Relaxed crystal structures

NaPb14GdS16 (I4/mmm), relaxed in r2SCAN+rVV10:
{"group": "I4/mmm", "cell": {"a": 11.828, "c": 11.855}, "sites": [["Gd", "2a", 0, 0, 0], ["Na", "2b", 0, 0, 0.5], ["Pb", "4c", 0, 0.5, 0], ["Pb", "8h", 0.2529, 0.2529, 0], ["Pb", "16n", 0, 0.2485, 0.2526], ["S", "4e", 0, 0, 0.2361], ["S", "8i", 0.2383, 0, 0], ["S", "8j", 0.252, 0.5, 0], ["S", "4d", 0, 0.5, 0.25], ["S", "8f", 0.25, 0.25, 0.25]]}

Pb15GdPS15 (I4mm), relaxed in r2SCAN+rVV10:
{"group": "I4mm", "cell": {"a": 11.869, "c": 11.879}, "sites": [["Gd", "2a", 0, 0, 0.0026], ["Pb", "2a", 0, 0, 0.4857], ["Pb", "4b", 0, 0.5, -0.004], ["Pb", "8c", 0.251, 0.251, -0.0014], ["Pb", "8d", 0.2445, 0, 0.2488], ["Pb", "8d", 0.2503, 0, 0.7484], ["P", "2a", 0, 0, 0.2458], ["S", "2a", 0, 0, 0.7697], ["S", "8d", 0.2381, 0, 0.0006], ["S", "8d", 0.2511, 0, 0.5012], ["S", "4b", 0, 0.5, 0.2563], ["S", "8c", 0.2506, 0.2506, 0.2517]]}

Pb15GdPS15 (I4mm), relaxed in HSEsol:
{"group": "I4mm", "cell": {"a": 11.784, "c": 11.828}, "sites": [["Gd", "2a", 0, 0, 0.0026], ["Pb", "2a", 0, 0, 0.4845], ["Pb", "4b", 0, 0.5, -0.0054], ["Pb", "8c", 0.2512, 0.2512, -0.0033], ["Pb", "8d", 0.2444, 0, 0.249], ["Pb", "8d", 0.2499, 0, 0.7488], ["P", "2a", 0, 0, 0.2478], ["S", "2a", 0, 0, 0.7709], ["S", "8d", 0.238, 0, 0.0005], ["S", "8d", 0.2511, 0, 0.5006], ["S", "4b", 0, 0.5, 0.2619], ["S", "8c", 0.2505, 0.2505, 0.2569]]}

Pb15GdGeS15 (I4mm), relaxed in r2SCAN:
{"group": "I4mm", "cell": {"a": 11.904, "c": 12.011}, "sites": [["Pb", "2a", 0, 0, 0], ["Pb", "4b", 0, 0.5, 0.0083], ["Pb", "8c", 0.2492, 0.2492, 0.0101], ["Pb", "8d", 0.246, 0, 0.761], ["Pb", "8d", 0.2494, 0, 0.2591], ["Gd", "2a", 0, 0, 0.5108], ["Ge", "2a", 0, 0, 0.7603], ["S", "2a", 0, 0, 0.2829], ["S", "4b", 0, 0.5, 0.2641], ["S", "8c", 0.2494, 0.2494, 0.2634], ["S", "8d", 0.2389, 0, 0.5123], ["S", "8d", 0.2526, 0, 0.0145]]}

CsPb14GdS16 (P4/mmm), relaxed in r2SCAN+rVV10:
{"group": "P4/mmm", "cell": {"a": 8.458, "c": 11.96}, "sites": [["Gd", "1a", 0, 0, 0], ["Cs", "1d", 0.5, 0.5, 0.5], ["Pb", "1b", 0, 0, 0.5], ["Pb", "1c", 0.5, 0.5, 0], ["Pb", "2f", 0, 0.5, 0], ["Pb", "2e", 0, 0.5, 0.5], ["Pb", "8r", 0.2507, 0.2507, 0.2541], ["S", "4j", 0.2368, 0.2368, 0], ["S", "4k", 0.2368, 0.2368, 0.5], ["S", "2g", 0, 0, 0.234], ["S", "2h", 0.5, 0.5, 0.2346], ["S", "4i", 0, 0.5, 0.2491]]}

Pb14GdAgS16 (R-3m), relaxed in r2SCAN+rVV10:
{"group": "R-3m", "cell": {"a": 8.354, "c": 40.961}, "sites": [["Gd", "3a", 0, 0, 0], ["Ag", "3b", 0, 0, 0.5], ["Pb", "9e", 0.5, 0, 0], ["Pb", "9d", 0.5, 0, 0.5], ["Pb", "6c", 0, 0, 0.2467], ["Pb", "18h", 0.4985, 0.5015, 0.249], ["S", "6c", 0, 0, 0.1251], ["S", "6c", 0, 0, 0.3751], ["S", "18h", 0.8422, 0.1578, 0.0395], ["S", "18h", 0.1655, 0.8345, 0.4588]]}

Pb15GdAsS15 (R-3m), relaxed in r2SCAN+rVV10:
{"group": "R-3m", "cell": {"a": 16.803, "c": 10.301}, "sites": [["Gd", "3a", 0, 0, 0], ["Pb", "9e", 0.5, 0, 0], ["Pb", "18f", 0.2504, 0, 0], ["Pb", "18h", 0.9175, 0.0825, 0.3362], ["As", "3b", 0, 0, 0.5], ["S", "9d", 0.5, 0, 0.5], ["S", "18g", 0.251, 0, 0.5], ["S", "18h", 0.0793, 0.9207, 0.1571]]}

NaPb14GdS16 (Fmm2), relaxed in r2SCAN+rVV10:
{"group": "Fmm2", "cell": {"a": 11.832, "b": 16.735, "c": 16.721}, "sites": [["Gd", "4a", 0, 0, 0.0023], ["Na", "4a", 0, 0, 0.2497], ["Pb", "4a", 0, 0, 0.4963], ["Pb", "4a", 0, 0, 0.7496], ["Pb", "8c", 0, 0.2506, -0.0012], ["Pb", "8c", 0, 0.246, 0.2477], ["Pb", "16e", 0.2494, 0.1242, 0.1258], ["Pb", "16e", 0.2477, 0.124, 0.373], ["S", "8c", 0, 0.1191, 0.1206], ["S", "8c", 0, 0.1229, 0.3738], ["S", "8c", 0, 0.1256, 0.6256], ["S", "8c", 0, 0.1178, 0.8827], ["S", "8d", 0.238, 0, 0.0003], ["S", "8d", 0.2481, 0, 0.25], ["S", "8b", 0.25, 0.25, 0.0001], ["S", "8b", 0.25, 0.25, 0.2501]]}
